Relaxed structures from a DFT study of In on Zn's site at the intrinsic stacking fault on (111) in ZnTe (F-43m)

They can include metastable forms and reference structures, such as a clean host or a free molecule. Learned potentials proposed many of the starting structures, and made any amorphous part.

A guest at one site (InTe96Zn95, charge +1), relaxed in r2SCAN:
192
Lattice="12.9704 -7.4884 0 0 14.9769 0 0 0 28.2747" pbc="T T T"
Zn 10.802 -3.672 0.008
Zn 4.389 -0.03 0.009
Zn 10.748 3.702 0.009
Zn 2.168 3.818 0.009
Zn 8.581 7.458 0.008
Zn 2.221 11.191 0.009
Te 6.484 -3.743 2.635
Te 10.801 -3.737 2.64
Te 4.333 0.004 2.641
Te 8.646 0 2.635
Te 6.486 3.745 2.635
Te 10.806 3.734 2.641
Te 2.17 3.751 2.641
Te 0 7.487 2.635
Te 4.323 7.489 2.635
Te 8.637 7.492 2.641
Te 2.164 11.223 2.641
Te -0.001 0 2.783
Zn 8.638 -4.987 3.534
Zn 6.495 -1.252 3.533
Zn 10.807 -1.236 3.533
Zn 4.332 2.501 3.534
Zn 8.637 2.489 3.533
Zn 6.474 6.236 3.533
Zn 2.163 6.252 3.533
Zn 0 9.975 3.535
Zn 4.333 9.978 3.533
Zn 2.223 -1.283 3.56
Zn 0 2.568 3.56
Zn 10.746 6.205 3.56
Te 8.645 -4.991 6.169
Te 2.168 -1.251 6.187
Te 6.487 -1.248 6.17
Te 10.808 -1.246 6.17
Te 0 2.503 6.187
Te 4.325 2.498 6.169
Te 8.646 2.495 6.17
Te 2.162 6.242 6.17
Te 6.484 6.24 6.17
Te 10.803 6.237 6.187
Te 0 9.983 6.169
Te 4.324 9.984 6.17
Zn 10.802 -6.236 7.06
Zn 4.335 -2.502 7.065
Zn 8.648 -2.494 7.057
Zn 6.486 1.247 7.057
Zn 10.807 1.248 7.057
Zn 2.169 1.252 7.06
Zn 0 5.006 7.065
Zn 4.323 4.994 7.057
Zn 8.636 4.986 7.065
Zn 2.164 8.737 7.057
Zn 6.485 8.735 7.057
Zn 0 12.473 7.061
Te 10.808 -6.24 9.697
Te 4.326 -2.497 9.701
Te 8.647 -2.496 9.695
Te 2.163 1.249 9.698
Te 6.485 1.248 9.696
Te 10.809 1.249 9.695
Te 0 4.995 9.7
Te 4.323 4.993 9.695
Te 8.645 4.992 9.701
Te 2.162 8.737 9.696
Te 6.486 8.737 9.695
Te 0 12.481 9.698
Zn 6.488 -3.745 10.585
Zn 10.808 -3.742 10.584
Zn 0 0.001 10.583
Zn 4.325 0.001 10.584
Zn 8.647 0.001 10.583
Zn 2.163 3.746 10.584
Zn 6.483 3.743 10.585
Zn 10.808 3.744 10.584
Zn 0 7.492 10.585
Zn 4.324 7.489 10.583
Zn 8.646 7.489 10.584
Zn 2.163 11.232 10.584
Te 6.486 -3.744 13.236
Te 10.809 -3.744 13.235
Te 0 0.001 13.235
Te 4.324 0.001 13.236
Te 8.647 0.001 13.235
Te 2.162 3.745 13.235
Te 6.485 3.744 13.236
Te 10.809 3.745 13.236
Te 0 7.49 13.236
Te 4.324 7.489 13.235
Te 8.647 7.489 13.235
Te 2.162 11.233 13.236
Zn 10.809 -6.24 14.123
Zn 4.324 -2.496 14.122
Zn 8.647 -2.495 14.123
Zn 2.162 1.249 14.123
Zn 6.486 1.248 14.123
Zn 10.808 1.249 14.123
Zn 0 4.993 14.121
Zn 4.323 4.993 14.123
Zn 8.647 4.993 14.121
Zn 2.162 8.737 14.123
Zn 6.485 8.737 14.123
Zn 0 12.481 14.123
Te 10.809 -6.239 16.778
Te 4.323 -2.495 16.776
Te 8.647 -2.495 16.778
Te 2.162 1.249 16.778
Te 6.486 1.249 16.778
Te 10.809 1.248 16.778
Te 0 4.993 16.776
Te 4.324 4.994 16.778
Te 8.648 4.993 16.776
Te 2.162 8.737 16.778
Te 6.485 8.737 16.778
Te 0 12.481 16.778
Zn 6.485 -3.743 17.654
Zn 10.809 -3.743 17.654
Zn 0 0.001 17.654
Zn 4.324 0.001 17.655
Zn 8.647 0.001 17.657
Zn 2.162 3.746 17.654
Zn 6.486 3.746 17.654
Zn 10.809 3.745 17.654
Zn 0 7.488 17.654
Zn 4.324 7.489 17.657
Zn 8.647 7.489 17.654
Zn 2.162 11.233 17.655
Te 6.481 -3.741 20.303
Te 10.807 -3.742 20.304
Te 0 0.001 20.306
Te 4.325 0.001 20.305
Te 8.647 0.001 20.307
Te 2.163 3.746 20.305
Te 6.489 3.747 20.303
Te 10.808 3.743 20.305
Te 0 7.485 20.303
Te 4.323 7.489 20.307
Te 8.645 7.49 20.305
Te 2.162 11.232 20.305
Zn 8.643 -4.989 21.167
Zn 2.164 -1.248 21.167
Zn 6.486 -1.247 21.179
Zn 10.808 -1.247 21.179
Zn 0 2.499 21.167
Zn 4.328 2.499 21.168
Zn 8.647 2.496 21.179
Zn 2.162 6.242 21.179
Zn 6.484 6.241 21.179
Zn 10.807 6.24 21.167
Zn 0 9.98 21.168
Zn 4.324 9.985 21.179
Te 8.633 -4.984 23.824
Te 2.17 -1.252 23.829
Te 6.486 -1.247 23.835
Te 10.807 -1.247 23.834
Te 0 2.507 23.828
Te 4.337 2.505 23.824
Te 8.646 2.495 23.835
Te 2.162 6.242 23.834
Te 6.484 6.241 23.834
Te 10.8 6.236 23.828
Te 0 9.969 23.824
Te 4.323 9.984 23.835
Zn 10.801 -6.235 24.64
Zn 2.169 1.253 24.641
Zn 0 12.472 24.641
Zn 4.334 -2.502 24.711
Zn 8.648 -2.49 24.713
Zn 6.489 1.245 24.713
Zn 10.803 1.247 24.713
Zn 0 5.006 24.71
Zn 4.322 4.998 24.713
Zn 8.636 4.986 24.711
Zn 2.167 8.736 24.713
Zn 6.481 8.733 24.713
Te 10.689 -6.171 27.322
Te 2.281 1.318 27.323
Te -0.001 12.342 27.323
Te 4.331 -2.5 27.366
Te 8.635 -2.486 27.367
Te 10.806 1.233 27.367
Te 6.499 1.254 27.367
Te 0 5.002 27.366
Te 4.335 5.002 27.367
Te 8.639 4.988 27.366
Te 2.164 8.722 27.367
Te 6.47 8.742 27.367
Zn 6.49 -3.747 28.271
In 0 0 28.263
Zn 8.646 0 28.269
Zn 6.48 3.742 28.271
Zn 0 7.495 28.271
Zn 4.323 7.489 28.269
